Relaxed structures from a DFT study of the gas-phase protolysis InCp + HCOOH → In(HCOO) + CpH

They can include metastable forms and fragments. Learned potentials proposed many of the starting structures.

A free molecule (1 C, 1 H, 1 In and 2 O atoms, singlet), relaxed in ωB97X-D3(BJ):
5
pbc="F F F"
In -1.571 1.109 0.883
O -0.623 -0.906 0.15
C 0.411 -0.29 -0.231
H 1.236 -0.872 -0.695
O 0.547 0.959 -0.107

The products' complex (6 C, 7 H, 1 In and 2 O atoms, singlet), relaxed in ωB97X-D3(BJ):
16
pbc="F F F"
In 1.191 -0.657 1.606
C -0.77 -1.49 -0.99
H -1.265 -2.462 -0.959
C 0.528 -1.227 -1.705
H 0.427 -1.408 -2.792
C 0.783 0.23 -1.426
H 1.653 0.783 -1.788
C -0.248 0.736 -0.708
H -0.349 1.768 -0.368
C -1.218 -0.341 -0.432
H -2.131 -0.213 0.151
O -0.651 0.484 2.592
C 0.007 1.558 2.702
H -0.483 2.42 3.208
O 1.178 1.7 2.269
H 1.348 -1.881 -1.36
